Relaxed structures from a DFT study of the aqueous equilibrium [Cu(H2O)6]²⁺ + CN⁻ ⇌ [Cu(CN)(H2O)4]⁺ + 2 H2O; ligand, in any protonation state: cyanide

They can include metastable forms and fragments. Learned potentials proposed many of the starting structures.

A dissolved species (1 C, 1 Cu, 10 H, 1 N and 5 O atoms, charge +1, doublet), relaxed in B3LYP-D4 in a continuum of water:
18
pbc="F F F"
Cu -0.109 0.067 0.091
C -1.405 1.525 0.24
N -2.178 2.395 0.33
O 0.353 0.36 -2.159
O -0.184 -0.574 2.303
O 1.19 -1.477 -0.079
O 1.559 1.32 0.581
O -1.63 -1.38 -0.34
H -0.275 -0.142 -2.702
H 0.214 1.284 -2.422
H -0.032 0.191 2.881
H -1.074 -0.882 2.538
H 1.866 -1.339 -0.763
H 1.676 -1.651 0.745
H 2.325 1.149 0.008
H 1.372 2.267 0.475
H -2.384 -1.015 -0.831
H -1.286 -2.099 -0.896

A dissolved species (1 C, 1 Cu, 8 H, 1 N and 4 O atoms, charge +1, doublet), relaxed in B3LYP-D4 in a continuum of water:
15
pbc="F F F"
Cu 0.46 0.151 -0.06
C 0.812 1.174 -1.695
N 1.009 1.779 -2.673
O 0.443 -0.855 1.71
O -1.785 -0.138 -0.099
O 0.937 -1.629 -0.951
O 0.448 1.834 1.108
H 1.137 -1.53 1.8
H -0.396 -1.324 1.856
H -2.085 -0.55 -0.925
H -2.264 0.706 -0.058
H 0.879 -1.622 -1.922
H 0.376 -2.367 -0.657
H -0.106 1.732 1.901
H 0.133 2.64 0.666

A dissolved species (1 C, 1 Cu, 6 H, 1 N and 3 O atoms, charge +1, doublet), relaxed in B3LYP-D4 in a continuum of water:
12
pbc="F F F"
Cu -0.047 -0.176 0.028
C -0.888 -1.915 0.311
N -1.39 -2.953 0.482
O -0.075 -0.362 -1.977
O 0.871 1.575 -0.233
O 0.102 0.199 2.002
H 0.948 0.595 2.28
H -0.354 0.432 -2.469
H 0.674 2.272 0.417
H -0.628 -1.09 -2.31
H 0.819 1.996 -1.108
H -0.032 -0.574 2.577

A dissolved species (1 C, 1 Cu, 10 H, 1 N and 5 O atoms, charge +1, doublet), relaxed in B3LYP-D4 in a continuum of water:
18
pbc="F F F"
Cu -0.063 0.111 0.015
C -0.303 1.995 0.482
N -0.443 3.12 0.758
O -0.756 -0.736 2.038
O -2.058 -0.071 -0.77
O 0.144 -1.839 -0.486
O 0.727 0.471 -2.113
O 1.964 0.04 0.743
H -0.092 -0.548 2.721
H -1.56 -0.292 2.352
H -2.686 0.566 -0.391
H -2.436 -0.945 -0.58
H 0.473 -2.389 0.245
H 0.771 -1.966 -1.218
H 1.38 1.189 -2.121
H 0.014 0.785 -2.692
H 2.566 -0.405 0.124
H 2.357 0.916 0.892

A dissolved species with 12 outer waters (1 C, 1 Cu, 34 H, 1 N and 17 O atoms, charge +1, doublet), relaxed in B3LYP-D4 in a continuum of water:
54
pbc="F F F"
Cu -0.463 0.155 0.377
C -1.655 1.733 0.417
N -2.314 2.697 0.439
O -0.331 0.103 -2.029
O -0.393 0.075 2.979
O 0.753 -1.463 0.347
O 1.183 1.381 0.712
O -2.097 -1.104 0.415
H -0.684 -0.768 -2.332
H -1.006 0.756 -2.318
H -0.185 1.02 3.155
H -1.226 -0.105 3.438
H 1.558 -1.342 -0.239
H 1.133 -1.614 1.257
H 1.369 2.005 -0.048
H 0.973 1.958 1.493
H -2.712 -0.869 -0.332
H -1.819 -2.032 0.219
O -1.469 4.552 2.481
H -1.872 4.069 1.727
H -1.144 5.383 2.101
O 0.474 2.695 2.962
H 1.15 3.032 3.569
H -0.184 3.428 2.84
O 3.025 -1.154 -1.019
H 2.85 -0.477 -1.712
H 3.454 -0.672 -0.281
O 1.798 -1.581 2.824
H 1.066 -0.978 3.091
H 2.53 -0.984 2.558
O -2.454 1.821 -2.625
H -2.525 2.459 -1.894
H -2.638 2.32 -3.436
O -0.964 -3.468 -0.374
H -0.156 -2.983 -0.096
H -0.947 -4.354 0.06
O -1.519 -2.287 -2.742
H -1.319 -2.788 -3.546
H -1.322 -2.886 -1.979
O -3.593 -0.641 -1.812
H -3.312 0.243 -2.132
H -3.009 -1.263 -2.297
O 3.543 0.149 1.424
H 2.746 0.685 1.194
H 4.215 0.783 1.714
O -1.001 -5.954 0.809
H -0.142 -6.404 0.791
H -1.229 -5.906 1.752
O 1.737 2.968 -1.359
H 2.539 3.49 -1.205
H 1.998 2.269 -2.007
O 2.136 0.722 -2.848
H 2.265 0.669 -3.807
H 1.191 0.459 -2.675

A dissolved species with 12 outer waters (1 C, 1 Cu, 32 H, 1 N and 16 O atoms, charge +1, doublet), relaxed in B3LYP-D4 in a continuum of water:
51
pbc="F F F"
Cu 0.935 1.101 -0.029
C 0.711 2.151 -1.696
N 0.538 2.69 -2.717
O 1.591 0.212 1.671
O -1.048 -0.103 -0.122
O 2.028 -0.301 -1.022
O 0.251 2.603 1.127
H 1.846 -0.721 1.467
H 0.916 0.106 2.393
H -1.096 -0.489 -1.031
H -1.779 0.556 -0.103
H 1.779 -0.462 -1.969
H 1.978 -1.172 -0.553
H -0.365 2.288 1.85
H -0.305 3.254 0.618
O -1.207 -1.018 -2.69
H -0.3 -1.048 -3.086
H -1.634 -1.857 -2.918
O 1.794 -2.329 0.72
H 2.365 -3.089 0.985
H 0.871 -2.539 0.985
O -0.86 -2.256 1.505
H -1.06 -1.494 0.9
H -1.594 -2.881 1.408
O -2.938 1.891 -0.557
H -2.834 1.755 -1.536
H -3.888 1.827 -0.377
O 1.325 1.43 -5.153
H 1.009 2.019 -4.433
H 0.607 1.424 -5.805
O -2.315 1.475 -3.172
H -1.971 0.555 -3.089
H -1.508 2.019 -3.204
O 3.474 -4.383 1.429
H 3.469 -4.569 2.381
H 3.256 -5.233 1.014
O -0.265 -0.484 3.514
H -0.561 -1.249 2.969
H 0.045 -0.838 4.381
O -1.487 1.854 3.016
H -2.338 1.686 2.583
H -1.144 0.962 3.275
O -1.531 4.204 -0.105
H -2.128 3.442 -0.305
H -1.246 4.532 -0.971
O 0.633 -1.353 5.962
H 0.01 -1.931 6.429
H 1.452 -1.872 5.907
O 1.337 -0.8 -3.596
H 1.37 -0.035 -4.229
H 1.811 -1.529 -4.023
